Relaxed structures from a DFT study of As on Si's site at the 90° Shockley partial in Si (Fd-3m)

They can include metastable forms and reference structures, such as a clean host or a free molecule. Learned potentials proposed many of the starting structures, and made any amorphous part.

The defect in the dipole's cell (AsSi575, charge -1), relaxed in r2SCAN:
576
Lattice="18.8602 -18.9094 0.0129 21.0645 18.9094 -0.0214 0 0 15.3992" pbc="T T T"
Si 19.639 -16.15 0.017
Si 21.828 -15.348 0.018
Si 15.066 -12.998 0.014
Si 21.735 -12.991 0.013
Si 17.287 -12.205 0.016
Si 23.921 -12.16 0.012
Si 10.548 -9.861 0.016
Si 17.252 -9.842 0.012
Si 23.891 -9.818 0.008
Si 19.476 -9.057 0.011
Si 19.503 -6.7 0.011
Si 26.112 -6.694 0.002
Si 8.262 -5.879 0.009
Si 15.062 -5.9 0.005
Si 21.727 -5.907 0.009
Si 28.325 -5.926 0.019
Si 21.823 -3.552 0.009
Si 28.374 -3.574 0.044
Si 15.165 -3.537 0.005
Si 3.679 -2.757 0.019
Si 17.432 -2.761 0.005
Si 24.052 -2.755 0.007
Si 17.746 -0.415 0.013
Si 1.08 0.396 0.028
Si 19.979 0.396 -0.005
Si 20.277 2.742 0.006
Si 34.01 2.708 0.012
Si 7.344 2.792 0.001
Si 13.756 2.89 0.016
Si 29.334 3.443 0.047
Si 22.52 3.549 0.006
Si 36.221 3.548 0.003
Si 15.968 3.597 0.006
Si 29.365 5.84 0.021
Si 16.025 5.934 0.009
Si 22.631 5.905 0.003
Si 31.608 6.65 -0.001
Si 18.236 6.705 0.002
Si 24.871 6.685 0.006
Si 11.641 9.063 -0.009
Si 18.252 9.052 0.004
Si 24.901 9.05 0.003
Si 13.849 9.822 0.025
Si 20.46 9.847 -0.002
Si 27.134 9.835 0.013
Si 20.422 12.203 -0.005
Si 27.107 12.209 0
Si 16.017 12.939 -0.012
Si 22.631 12.994 -0.006
Si 22.535 15.353 -0.009
Si 18.099 16.133 -0.013
Si 3.347 -0.398 0.079
Si 7.633 0.429 0.071
Si 13.823 12.155 0.058
Si 30.591 -2.853 0.159
Si 13.359 0.607 0.262
Si 31.125 -0.611 0.664
Si 11.144 0.615 1.254
Si 33.333 -0.605 1.659
Si 11.722 -3.426 1.805
Si 10.586 2.867 1.759
Si 16.32 -16.147 1.94
Si 18.522 -15.346 1.943
Si 18.418 -12.99 1.938
Si 25.023 -12.958 1.922
Si 13.892 -12.255 1.937
Si 20.626 -12.199 1.936
Si 13.888 -9.863 1.929
Si 20.588 -9.844 1.933
Si 27.181 -9.816 1.906
Si 16.124 -9.066 1.938
Si 29.399 -9.091 1.924
Si 9.432 -9.036 1.942
Si 22.796 -9.043 1.934
Si 29.39 -6.769 1.933
Si 16.157 -6.692 1.94
Si 22.817 -6.693 1.933
Si 9.437 -6.635 1.929
Si 18.4 -5.913 1.937
Si 25.031 -5.907 1.927
Si 11.685 -5.824 1.869
Si 18.506 -3.553 1.94
Si 25.114 -3.556 1.931
Si 4.835 -3.533 1.948
Si 33.739 -2.896 1.926
Si 20.748 -2.756 1.932
Si 14.056 -2.704 1.908
Si 21.039 -0.409 1.915
Si 27.603 -0.432 1.907
Si 23.299 0.402 1.874
Si 37.703 0.402 1.91
Si 16.983 2.749 1.937
Si 23.631 2.744 1.918
Si 4.076 2.761 1.933
Si 32.728 3.39 1.929
Si 19.209 3.541 1.933
Si 25.915 3.498 1.917
Si 6.229 3.609 1.904
Si 12.722 3.727 1.921
Si 32.718 5.805 1.92
Si 19.31 5.896 1.929
Si 26 5.875 1.919
Si 12.741 6.035 1.93
Si 14.958 6.734 1.934
Si 21.532 6.697 1.927
Si 8.342 6.769 1.861
Si 28.271 9.034 1.937
Si 14.956 9.062 1.946
Si 21.562 9.056 1.926
Si 17.156 9.844 1.929
Si 23.786 9.847 1.925
Si 17.116 12.188 1.926
Si 23.758 12.212 1.922
Si 19.308 12.987 1.921
Si 25.981 13.011 1.925
Si 19.207 15.337 1.913
Si 21.393 16.142 1.914
Si 21.077 18.501 1.923
Si 31.586 -6.012 2.02
Si 27.33 -2.784 1.965
Si 7.059 -2.704 1.956
Si 14.541 -0.378 2.008
Si 4.479 0.414 1.999
Si 16.757 0.396 1.961
Si 30.38 2.654 2.032
Si 28.254 6.639 1.96
Si 31.565 -3.687 2.093
Si 6.794 -0.338 2.106
Si 29.797 0.348 2.32
Si 11.244 -0.343 3.463
Si 34.248 0.339 3.675
Si 9.474 3.684 3.693
Si 26.081 -9.067 3.839
Si 12.773 -9.03 3.846
Si 12.79 -6.633 3.823
Si 24.049 -2.756 3.849
Si 10.662 -2.648 3.753
Si 24.282 -0.406 3.825
Si 36.561 -0.418 3.781
Si 1.1 0.404 3.844
Si 26.491 0.386 3.788
Si 33.981 2.705 3.826
Si 13.699 2.78 3.828
Si 22.533 3.542 3.845
Si 36.205 3.531 3.834
Si 22.64 5.903 3.847
Si 9.452 6.009 3.763
Si 24.883 6.685 3.843
Si 18.242 9.034 3.85
Si 24.917 9.06 3.844
Si 20.414 12.193 3.847
Si 27.149 12.254 3.846
Si 22.621 12.984 3.845
Si 22.517 15.341 3.839
Si 18.102 16.144 3.836
Si 19.645 -16.147 3.868
Si 21.832 -15.343 3.869
Si 15.059 -13.012 3.857
Si 21.731 -12.992 3.862
Si 17.282 -12.217 3.86
Si 23.924 -12.193 3.857
Si 10.548 -9.867 3.862
Si 17.253 -9.853 3.858
Si 23.882 -9.85 3.855
Si 19.477 -9.064 3.858
Si 19.506 -6.707 3.856
Si 26.078 -6.738 3.851
Si 28.294 -6.036 3.854
Si 15.048 -5.873 3.863
Si 21.727 -5.907 3.856
Si 8.324 -5.801 3.863
Si 28.315 -3.729 3.867
Si 21.827 -3.555 3.852
Si 34.81 -3.612 3.878
Si 15.125 -3.499 3.87
Si 8.314 -3.387 3.853
Si 3.654 -2.766 3.863
Si 17.413 -2.748 3.866
Si 3.333 -0.405 3.869
Si 17.731 -0.401 3.922
Si 13.443 0.422 3.901
Si 19.995 0.393 3.876
Si 20.287 2.742 3.855
Si 26.992 2.707 3.875
Si 7.299 2.894 3.856
Si 15.918 3.548 3.857
Si 29.36 5.83 3.914
Si 16.003 5.9 3.859
Si 31.607 6.641 3.853
Si 18.219 6.683 3.852
Si 11.645 6.773 3.85
Si 11.635 9.095 3.857
Si 13.856 9.814 3.877
Si 20.45 9.836 3.851
Si 27.153 9.863 3.854
Si 13.836 12.137 3.909
Si 16.015 12.954 3.86
Si 30.451 -2.867 4.025
Si 29.321 3.434 3.979
Si 7.708 0.604 4.123
Si 29.894 -0.616 4.527
Si 9.913 0.607 5.122
Si 27.682 -0.607 5.525
Si 10.452 2.852 5.626
Si 11.713 -3.435 5.738
Si 33.408 -0.431 5.708
Si 37.692 0.394 5.702
Si 8.356 6.749 5.713
Si 21.099 18.509 5.741
Si 16.296 -16.156 5.785
Si 18.505 -15.358 5.791
Si 18.408 -12.999 5.789
Si 25.022 -12.944 5.795
Si 13.935 -12.208 5.782
Si 20.618 -12.209 5.788
Si 20.578 -9.854 5.786
Si 13.908 -9.833 5.77
Si 27.188 -9.826 5.759
Si 16.141 -9.053 5.781
Si 22.786 -9.059 5.779
Si 29.395 -9.064 5.794
Si 9.431 -9.043 5.788
Si 16.171 -6.687 5.778
Si 22.801 -6.713 5.782
Si 29.387 -6.741 5.801
Si 9.436 -6.644 5.785
Si 31.594 -6.002 5.842
Si 18.411 -5.912 5.781
Si 25.011 -5.938 5.775
Si 11.68 -5.832 5.762
Si 18.52 -3.556 5.78
Si 25.067 -3.602 5.777
Si 4.819 -3.55 5.779
Si 27.277 -2.889 5.767
Si 20.764 -2.754 5.779
Si 33.695 -2.794 5.781
Si 7.029 -2.707 5.769
Si 14.018 -2.699 5.819
Si 21.065 -0.41 5.792
Si 4.319 0.408 5.82
Si 16.601 0.402 5.847
Si 23.295 0.408 5.774
Si 16.973 2.743 5.785
Si 4.08 2.772 5.782
Si 23.612 2.753 5.779
Si 19.206 3.535 5.777
Si 25.877 3.536 5.778
Si 32.852 3.51 5.784
Si 6.238 3.631 5.799
Si 12.668 3.581 5.754
Si 12.708 5.928 5.762
Si 19.309 5.894 5.776
Si 25.983 5.898 5.779
Si 32.78 5.883 5.773
Si 14.923 6.691 5.784
Si 21.535 6.687 5.774
Si 28.233 6.672 5.808
Si 14.938 9.031 5.798
Si 21.562 9.047 5.773
Si 28.263 9.055 5.786
Si 17.147 9.813 5.776
Si 23.787 9.833 5.772
Si 17.118 12.155 5.771
Si 23.754 12.198 5.767
Si 19.304 12.985 5.77
Si 25.974 12.995 5.769
Si 19.211 15.343 5.764
Si 21.399 16.145 5.765
Si 31.568 -3.679 5.896
Si 6.529 -0.373 5.882
Si 14.278 -0.339 5.947
Si 30.629 2.683 5.886
Si 31.223 0.374 6.164
Si 9.819 -0.371 7.309
Si 26.759 0.345 7.536
Si 10.413 -2.68 7.595
Si 24.445 -0.411 7.641
Si 34.511 0.372 7.597
Si 9.47 3.676 7.586
Si 9.443 6 7.641
Si 19.639 -16.15 7.717
Si 21.828 -15.348 7.718
Si 15.067 -12.997 7.713
Si 21.735 -12.991 7.712
Si 17.287 -12.205 7.715
Si 23.92 -12.161 7.711
Si 10.549 -9.861 7.715
Si 17.253 -9.841 7.712
Si 23.891 -9.819 7.707
Si 12.781 -9.051 7.697
Si 19.478 -9.056 7.71
Si 26.098 -9.036 7.684
Si 12.811 -6.668 7.674
Si 19.505 -6.697 7.711
Si 26.112 -6.695 7.699
Si 8.262 -5.88 7.708
Si 15.063 -5.899 7.705
Si 21.729 -5.904 7.708
Si 28.326 -5.929 7.721
Si 28.366 -3.582 7.724
Si 34.801 -3.635 7.682
Si 8.189 -3.507 7.697
Si 15.166 -3.536 7.705
Si 21.832 -3.548 7.709
Si 3.679 -2.757 7.718
Si 17.434 -2.76 7.705
Si 24.062 -2.749 7.698
Si 17.75 -0.414 7.715
Si 36.72 -0.412 7.66
Si 1.08 0.396 7.727
Si 19.985 0.396 7.697
Si 20.278 2.743 7.707
Si 27.028 2.701 7.664
Si 34.011 2.707 7.71
Si 7.344 2.792 7.7
Si 13.755 2.89 7.716
Si 29.329 3.443 7.743
Si 22.523 3.545 7.705
Si 36.221 3.548 7.703
Si 15.968 3.598 7.706
Si 29.365 5.838 7.72
Si 16.025 5.934 7.708
Si 22.631 5.903 7.704
Si 31.608 6.65 7.697
Si 11.649 6.74 7.683
Si 18.236 6.705 7.702
Si 24.873 6.68 7.707
Si 24.901 9.047 7.703
Si 11.641 9.064 7.691
Si 18.252 9.052 7.704
Si 13.849 9.822 7.724
Si 20.46 9.847 7.697
Si 27.134 9.833 7.713
Si 20.422 12.203 7.695
Si 27.107 12.208 7.7
Si 16.017 12.939 7.687
Si 22.631 12.994 7.693
Si 22.535 15.353 7.691
Si 18.098 16.133 7.687
Si 3.347 -0.398 7.779
Si 7.633 0.429 7.77
Si 13.822 12.156 7.754
Si 30.581 -2.854 7.854
Si 13.358 0.607 7.962
Si 31.127 -0.61 8.346
Si 11.144 0.615 8.954
Si 33.33 -0.604 9.355
Si 11.722 -3.426 9.505
Si 10.586 2.867 9.458
Si 16.321 -16.147 9.64
Si 18.522 -15.346 9.642
Si 18.418 -12.99 9.637
Si 25.023 -12.958 9.622
Si 13.893 -12.254 9.636
Si 20.626 -12.199 9.636
Si 13.888 -9.863 9.628
Si 20.588 -9.844 9.632
Si 27.181 -9.816 9.606
Si 16.125 -9.065 9.638
Si 29.399 -9.092 9.627
Si 9.432 -9.036 9.642
Si 22.796 -9.043 9.633
Si 29.39 -6.77 9.632
Si 16.158 -6.692 9.64
Si 22.817 -6.693 9.631
Si 9.437 -6.635 9.629
Si 18.401 -5.912 9.637
Si 25.032 -5.908 9.624
Si 11.685 -5.824 9.568
Si 18.508 -3.551 9.64
Si 25.114 -3.557 9.623
Si 4.835 -3.533 9.647
Si 33.74 -2.894 9.625
Si 20.751 -2.754 9.629
Si 27.33 -2.783 9.648
Si 14.056 -2.704 9.608
Si 21.052 -0.408 9.617
Si 27.603 -0.431 9.578
Si 23.318 0.398 9.565
Si 37.705 0.402 9.611
Si 16.983 2.749 9.636
Si 23.633 2.741 9.62
Si 4.077 2.761 9.633
Si 32.731 3.392 9.627
Si 19.209 3.542 9.633
Si 25.919 3.494 9.614
Si 6.229 3.609 9.604
Si 12.722 3.727 9.621
Si 32.719 5.806 9.618
Si 19.31 5.896 9.629
Si 26 5.871 9.624
Si 12.741 6.035 9.63
Si 14.958 6.734 9.634
Si 21.533 6.697 9.627
Si 8.342 6.769 9.561
Si 28.271 9.034 9.637
Si 14.956 9.062 9.644
Si 21.562 9.056 9.625
Si 17.156 9.844 9.628
Si 23.786 9.847 9.625
Si 17.116 12.187 9.625
Si 23.758 12.212 9.622
Si 19.308 12.987 9.621
Si 25.981 13.01 9.625
Si 19.207 15.337 9.612
Si 21.394 16.142 9.614
Si 21.078 18.501 9.624
Si 31.587 -6.016 9.719
Si 7.059 -2.704 9.655
Si 14.541 -0.379 9.707
Si 4.48 0.414 9.699
Si 16.757 0.396 9.661
Si 30.382 2.661 9.729
Si 28.254 6.639 9.658
Si 31.567 -3.691 9.779
Si 6.794 -0.338 9.806
Si 29.796 0.357 9.995
Si 11.244 -0.343 11.162
Si 34.245 0.338 11.372
Si 26.478 0.401 11.44
Si 9.474 3.684 11.393
Si 26.083 -9.065 11.539
Si 12.774 -9.029 11.545
Si 26.079 -6.735 11.549
Si 12.791 -6.633 11.523
Si 28.314 -3.722 11.55
Si 24.045 -2.761 11.542
Si 10.662 -2.648 11.452
Si 24.277 -0.413 11.534
Si 36.56 -0.418 11.481
Si 1.101 0.404 11.544
Si 33.981 2.704 11.525
Si 13.699 2.779 11.527
Si 22.533 3.544 11.544
Si 36.206 3.531 11.534
Si 22.641 5.905 11.547
Si 9.452 6.009 11.463
Si 24.883 6.688 11.543
Si 18.242 9.034 11.549
Si 24.917 9.063 11.544
Si 20.414 12.193 11.546
Si 27.15 12.255 11.545
Si 22.621 12.985 11.544
Si 22.518 15.341 11.539
Si 18.103 16.144 11.536
Si 19.646 -16.147 11.567
Si 21.833 -15.342 11.569
Si 15.059 -13.013 11.557
Si 21.732 -12.991 11.561
Si 17.282 -12.217 11.56
Si 23.925 -12.192 11.557
Si 10.549 -9.865 11.562
Si 17.253 -9.854 11.558
Si 23.883 -9.848 11.555
Si 19.477 -9.065 11.557
Si 19.505 -6.708 11.557
Si 28.296 -6.035 11.557
Si 15.047 -5.873 11.563
Si 21.726 -5.909 11.554
Si 8.324 -5.801 11.563
Si 21.823 -3.557 11.551
Si 34.811 -3.613 11.576
Si 15.125 -3.499 11.569
Si 8.314 -3.387 11.553
Si 3.654 -2.766 11.563
Si 17.412 -2.748 11.565
Si 3.334 -0.405 11.569
Si 17.731 -0.403 11.621
Si 13.442 0.422 11.599
Si 19.995 0.393 11.571
Si 20.288 2.742 11.555
Si 27 2.717 11.583
Si 7.299 2.894 11.555
Si 15.917 3.548 11.557
Si 29.362 5.835 11.613
Si 16.003 5.901 11.558
Si 31.609 6.643 11.552
Si 18.219 6.684 11.552
Si 11.646 6.772 11.551
Si 11.636 9.093 11.558
Si 13.856 9.813 11.577
Si 20.45 9.836 11.55
Si 27.154 9.864 11.553
Si 13.838 12.136 11.608
Si 16.016 12.954 11.56
Si 30.46 -2.887 11.723
Si 29.327 3.44 11.679
Si 7.708 0.603 11.822
Si 29.977 -0.616 12.182
Si 9.914 0.607 12.822
As 27.689 -0.595 13.24
Si 10.452 2.852 13.326
Si 11.713 -3.435 13.437
Si 33.403 -0.434 13.405
Si 37.692 0.394 13.401
Si 8.356 6.75 13.413
Si 21.099 18.509 13.44
Si 16.296 -16.156 13.484
Si 18.505 -15.358 13.49
Si 18.409 -12.999 13.488
Si 25.022 -12.943 13.495
Si 13.935 -12.209 13.482
Si 20.618 -12.208 13.487
Si 20.579 -9.853 13.485
Si 13.907 -9.834 13.469
Si 27.188 -9.826 13.459
Si 16.14 -9.054 13.481
Si 22.788 -9.057 13.479
Si 29.395 -9.064 13.493
Si 9.431 -9.042 13.488
Si 16.169 -6.689 13.477
Si 22.801 -6.71 13.481
Si 29.389 -6.74 13.503
Si 9.436 -6.643 13.484
Si 31.596 -6.007 13.543
Si 18.409 -5.914 13.48
Si 25.016 -5.937 13.476
Si 11.68 -5.831 13.461
Si 18.517 -3.559 13.479
Si 25.05 -3.596 13.478
Si 4.819 -3.55 13.479
Si 27.276 -2.933 13.47
Si 20.759 -2.757 13.478
Si 33.697 -2.796 13.48
Si 7.029 -2.707 13.469
Si 14.018 -2.699 13.518
Si 21.057 -0.413 13.489
Si 4.32 0.408 13.52
Si 16.599 0.402 13.545
Si 23.28 0.415 13.47
Si 16.972 2.743 13.484
Si 4.08 2.773 13.481
Si 23.608 2.757 13.48
Si 19.206 3.535 13.476
Si 25.871 3.543 13.475
Si 32.855 3.51 13.483
Si 6.238 3.631 13.499
Si 12.668 3.58 13.453
Si 12.709 5.927 13.461
Si 19.308 5.894 13.476
Si 25.983 5.904 13.478
Si 32.779 5.884 13.473
Si 14.923 6.69 13.483
Si 21.534 6.689 13.473
Si 28.234 6.675 13.508
Si 14.939 9.031 13.498
Si 21.562 9.048 13.472
Si 28.264 9.057 13.486
Si 17.147 9.813 13.475
Si 23.787 9.836 13.471
Si 17.119 12.155 13.471
Si 23.753 12.2 13.466
Si 19.304 12.985 13.469
Si 25.974 12.996 13.469
Si 19.211 15.343 13.463
Si 21.4 16.146 13.465
Si 31.573 -3.684 13.602
Si 6.529 -0.373 13.582
Si 14.277 -0.339 13.645
Si 30.629 2.689 13.586
Si 31.219 0.381 13.883
Si 9.819 -0.371 15.009
Si 10.413 -2.68 15.295
Si 24.402 -0.416 15.34
Si 26.687 0.37 15.322
Si 34.506 0.372 15.295
Si 9.47 3.676 15.286
Si 9.443 5.999 15.34
Si 12.781 -9.051 15.396
Si 26.099 -9.035 15.384
Si 12.811 -6.669 15.374
Si 34.801 -3.635 15.383
Si 8.189 -3.506 15.397
Si 36.717 -0.412 15.357
Si 27.027 2.716 15.357
Si 11.649 6.739 15.382
